Relaxed structures: P63/mmc MoSe2(0001) on R-3m Ba2NF(10-14)

10 cells of MoSe2(0001) on 3 of Ba2NF(10-14), with [5-4-10] along [3-2-1-1]; the film is strained by +2.4% and −1.6% in the plane and +0.1% along its normal. The learned potential PET-MAD placed the film on the substrate, for up to three pairs of terminations. DFT then relaxed up to 6 Å on each side of the interface, with the rest of the substrate held and the rest of the film rigid, and the same atoms of each slab alone.

The interface (48 Ba, 24 F, 40 Mo, 24 N and 80 Se atoms), relaxed in r2SCAN+rVV10:
216
Lattice="3.9768 8.0153 0 -7.9535 8.0153 0 0 0 60.48" pbc="T T F"
Ba 0.005 0.511 7.141
Ba -3.972 8.527 7.141
Ba 0.005 8.527 7.141
F -5.952 6.34 7.329
F -1.975 6.34 7.329
F 2.002 6.34 7.329
Ba -3.983 4.147 7.368
Ba -0.006 4.147 7.368
Ba -3.983 12.162 7.368
N -1.984 2.205 7.489
N -5.961 10.22 7.489
N -1.984 10.22 7.489
F 0.005 0.23 9.936
F -3.972 8.245 9.936
F 0.005 8.245 9.936
Ba -1.993 2.364 10.031
Ba -5.97 10.379 10.031
Ba -1.993 10.38 10.031
N -3.977 4.272 10.052
N 0 4.272 10.052
N -3.977 12.288 10.052
Ba -5.967 6.12 10.155
Ba -1.99 6.12 10.155
Ba 1.987 6.12 10.155
F -1.988 2.158 12.935
Ba -3.977 4.276 12.855
Ba 0 4.276 12.855
N -5.965 6.165 12.935
N -1.988 6.165 12.935
N 1.988 6.165 12.935
F -5.965 10.173 12.935
F -1.988 10.173 12.935
Ba -3.977 12.292 12.855
Ba 0 0.039 13.015
Ba -3.977 8.054 13.015
Ba 0 8.054 13.015
Ba -5.965 6.249 15.677
Ba -1.988 6.249 15.677
Ba 1.988 6.249 15.677
N 0 0.123 15.758
Ba -1.988 2.012 15.838
F -3.977 4.131 15.758
F 0 4.131 15.758
N -3.977 8.138 15.758
N 0 8.138 15.758
Ba -5.965 10.027 15.838
Ba -1.988 10.027 15.838
F -3.977 12.146 15.758
Ba 0 0.207 18.5
Ba -3.977 8.222 18.5
Ba 0 8.222 18.5
N -1.988 2.096 18.58
F -5.965 6.104 18.58
F -1.988 6.104 18.58
F 1.988 6.104 18.58
N -5.965 10.111 18.58
N -1.988 10.111 18.58
Ba 0 3.985 18.661
Ba -3.977 12 18.661
Ba 0 12 18.661
Ba -1.988 2.18 21.323
Ba -5.965 10.195 21.323
Ba -1.988 10.195 21.323
F 0 0.061 21.403
N -3.977 4.069 21.403
N 0 4.069 21.403
F -3.977 8.077 21.403
F 0 8.077 21.403
N -3.977 12.084 21.403
Ba -1.988 5.958 21.484
Ba 1.988 5.958 21.484
Ba -1.988 13.973 21.484
Ba -3.967 4.147 24.197
Ba 0.005 4.151 24.201
Ba -3.976 12.168 24.2
N -1.981 6.008 24.261
N 1.991 6.012 24.262
Ba -3.971 7.929 24.309
Ba 0.007 7.938 24.305
N -1.98 14.017 24.262
Ba -3.966 15.942 24.316
F -1.976 2.033 24.389
F -5.958 10.046 24.39
F -1.988 10.05 24.378
N 0.011 0.033 26.832
N -3.964 8.042 26.827
N 0.011 8.069 26.825
F 0.028 3.908 26.869
F -3.947 11.908 26.865
F -0.002 11.938 26.868
Ba -5.933 6.11 27.07
Ba -1.972 6.143 27.07
Ba 1.986 6.144 27.076
Ba -5.959 9.808 27.236
Ba -1.992 9.843 27.219
Ba 2.011 9.818 27.239
Se 0.446 2.4 30.293
Se -2.738 3.21 30.306
Se -0.334 5.606 30.286
Se -3.526 6.406 30.284
Se -6.705 7.207 30.28
Se 2.039 7.993 30.275
Se -1.127 8.785 30.296
Se -4.295 9.606 30.288
Se -1.935 12.01 30.289
Se -5.108 12.803 30.29
Mo -1.398 1.838 31.936
Mo 0.996 4.257 31.945
Mo -5.366 5.856 31.946
Mo 0.202 7.454 31.946
Mo -2.986 8.251 31.948
Mo -6.159 9.059 31.932
Mo -0.605 10.659 31.948
Mo -3.776 11.465 31.949
Mo -4.57 14.674 31.935
Mo -2.184 5.063 31.951
Se 0.454 2.389 33.585
Se -2.727 3.193 33.591
Se -0.336 5.6 33.601
Se -3.525 6.4 33.603
Se -6.702 7.208 33.59
Se 2.051 8.002 33.595
Se -1.136 8.8 33.601
Se -4.319 9.605 33.597
Se -1.931 12.013 33.598
Se -5.11 12.818 33.595
Se -1.379 1.828 36.824
Se 1.007 4.232 36.824
Se -2.175 5.034 36.824
Se -5.356 5.835 36.824
Se 0.211 7.438 36.824
Se -2.97 8.24 36.824
Se -6.152 9.041 36.824
Se -0.584 10.644 36.824
Se -3.766 11.446 36.824
Se -4.561 14.652 36.824
Mo 0.469 2.374 38.479
Mo -2.712 3.175 38.479
Mo -0.326 5.58 38.479
Mo -3.508 6.381 38.479
Mo -6.689 7.183 38.479
Mo 2.06 7.984 38.479
Mo -1.122 8.786 38.479
Mo -4.303 9.587 38.479
Mo -1.917 11.992 38.479
Mo -5.098 12.794 38.479
Se -1.379 1.827 40.135
Se 1.006 4.232 40.135
Se -2.175 5.033 40.135
Se -5.356 5.835 40.135
Se 0.211 7.438 40.135
Se -2.97 8.239 40.135
Se -6.152 9.041 40.135
Se -0.584 10.644 40.135
Se -3.766 11.446 40.135
Se -4.561 14.652 40.135
Se 0.475 2.368 43.393
Se -2.706 3.17 43.393
Se -0.32 5.574 43.393
Se -3.502 6.376 43.393
Se -6.683 7.177 43.393
Se 2.066 7.979 43.393
Se -1.116 8.78 43.393
Se -4.297 9.582 43.393
Se -1.911 11.986 43.393
Se -5.092 12.788 43.393
Mo -1.374 1.821 45.049
Mo 1.012 4.226 45.049
Mo -2.169 5.027 45.049
Mo -5.351 5.829 45.049
Mo 0.217 7.432 45.049
Mo -2.965 8.233 45.049
Mo -6.146 9.035 45.049
Mo -0.579 10.638 45.049
Mo -3.76 11.44 45.049
Mo -4.556 14.646 45.049
Se 0.474 2.368 46.703
Se -2.707 3.17 46.703
Se -0.321 5.574 46.703
Se -3.502 6.376 46.703
Se -6.684 7.177 46.703
Se 2.065 7.979 46.703
Se -1.116 8.78 46.703
Se -4.298 9.582 46.703
Se -1.912 11.986 46.703
Se -5.093 12.788 46.703
Se -1.374 1.818 49.997
Se 1.012 4.222 49.997
Se -2.17 5.024 49.997
Se -5.351 5.825 49.997
Se 0.216 7.428 49.997
Se -2.965 8.23 49.997
Se -6.147 9.031 49.997
Se -0.579 10.634 49.997
Se -3.761 11.436 49.997
Se -4.556 14.642 49.997
Mo 0.474 2.365 51.642
Mo -2.707 3.167 51.642
Mo -0.321 5.571 51.642
Mo -3.502 6.373 51.642
Mo -6.684 7.174 51.642
Mo 2.065 7.976 51.642
Mo -1.116 8.777 51.642
Mo -4.298 9.579 51.642
Mo -1.912 11.983 51.642
Mo -5.093 12.785 51.642
Se -1.372 1.819 53.292
Se 1.014 4.223 53.292
Se -2.168 5.025 53.292
Se -5.349 5.826 53.292
Se 0.218 7.429 53.292
Se -2.963 8.231 53.292
Se -6.144 9.032 53.292
Se -0.577 10.635 53.292
Se -3.758 11.437 53.292
Se -4.554 14.643 53.292

The strained slab of P63/mmc MoSe2(0001) alone (40 Mo and 80 Se atoms), relaxed in r2SCAN+rVV10:
120
Lattice="3.9768 8.0153 0 -7.9535 8.0153 0 0 0 38.4" pbc="T T F"
Se 0.446 2.397 7.684
Se -2.735 3.198 7.684
Se -0.349 5.602 7.684
Se -3.53 6.404 7.684
Se -6.712 7.206 7.684
Se 2.037 8.007 7.684
Se -1.144 8.809 7.684
Se -4.326 9.61 7.684
Se -1.939 12.015 7.684
Se -5.121 12.816 7.684
Mo -1.401 1.85 9.335
Mo 0.985 4.255 9.335
Mo -2.196 5.056 9.335
Mo -5.377 5.858 9.335
Mo 0.19 7.461 9.335
Mo -2.991 8.263 9.335
Mo -6.173 9.064 9.335
Mo -0.605 10.667 9.335
Mo -3.787 11.469 9.335
Mo -4.582 14.675 9.335
Se 0.446 2.396 10.988
Se -2.735 3.197 10.987
Se -0.349 5.602 10.988
Se -3.53 6.404 10.987
Se -6.712 7.205 10.988
Se 2.037 8.007 10.987
Se -1.144 8.808 10.988
Se -4.325 9.61 10.987
Se -1.94 12.014 10.987
Se -5.121 12.816 10.987
Se -1.403 1.831 14.269
Se 0.984 4.235 14.269
Se -2.198 5.037 14.269
Se -5.379 5.838 14.269
Se 0.188 7.441 14.269
Se -2.993 8.243 14.269
Se -6.175 9.044 14.269
Se -0.607 10.647 14.269
Se -3.789 11.449 14.269
Se -4.584 14.655 14.269
Mo 0.446 2.377 15.924
Mo -2.736 3.178 15.924
Mo -0.349 5.583 15.924
Mo -3.531 6.384 15.924
Mo -6.712 7.186 15.924
Mo 2.037 7.987 15.924
Mo -1.145 8.789 15.924
Mo -4.326 9.59 15.924
Mo -1.94 11.995 15.924
Mo -5.122 12.797 15.924
Se -1.403 1.83 17.579
Se 0.983 4.235 17.579
Se -2.198 5.036 17.579
Se -5.38 5.838 17.579
Se 0.188 7.441 17.579
Se -2.993 8.242 17.579
Se -6.175 9.044 17.579
Se -0.607 10.647 17.579
Se -3.789 11.449 17.579
Se -4.584 14.655 17.579
Se 0.452 2.371 20.838
Se -2.73 3.172 20.838
Se -0.344 5.577 20.838
Se -3.525 6.379 20.838
Se -6.706 7.18 20.838
Se 2.042 7.982 20.838
Se -1.139 8.783 20.838
Se -4.32 9.585 20.838
Se -1.934 11.989 20.838
Se -5.116 12.791 20.838
Mo -1.397 1.824 22.494
Mo 0.989 4.229 22.494
Mo -2.193 5.03 22.494
Mo -5.374 5.832 22.494
Mo 0.193 7.435 22.494
Mo -2.988 8.236 22.494
Mo -6.169 9.038 22.494
Mo -0.602 10.641 22.494
Mo -3.783 11.443 22.494
Mo -4.579 14.649 22.494
Se 0.451 2.371 24.148
Se -2.73 3.173 24.148
Se -0.344 5.577 24.148
Se -3.526 6.379 24.148
Se -6.707 7.18 24.148
Se 2.042 7.982 24.148
Se -1.139 8.783 24.148
Se -4.321 9.585 24.148
Se -1.935 11.989 24.148
Se -5.116 12.791 24.148
Se -1.398 1.821 27.442
Se 0.989 4.225 27.442
Se -2.193 5.027 27.442
Se -5.374 5.828 27.442
Se 0.193 7.431 27.442
Se -2.988 8.233 27.442
Se -6.17 9.034 27.442
Se -0.602 10.637 27.442
Se -3.784 11.439 27.442
Se -4.579 14.645 27.442
Mo 0.451 2.368 29.087
Mo -2.73 3.17 29.087
Mo -0.344 5.574 29.087
Mo -3.526 6.376 29.087
Mo -6.707 7.177 29.087
Mo 2.042 7.979 29.087
Mo -1.14 8.78 29.087
Mo -4.321 9.582 29.087
Mo -1.935 11.986 29.087
Mo -5.116 12.788 29.087
Se -1.396 1.822 30.737
Se 0.99 4.226 30.737
Se -2.191 5.028 30.737
Se -5.372 5.829 30.737
Se 0.195 7.432 30.737
Se -2.986 8.234 30.737
Se -6.168 9.035 30.737
Se -0.6 10.638 30.737
Se -3.782 11.44 30.737
Se -4.577 14.646 30.737
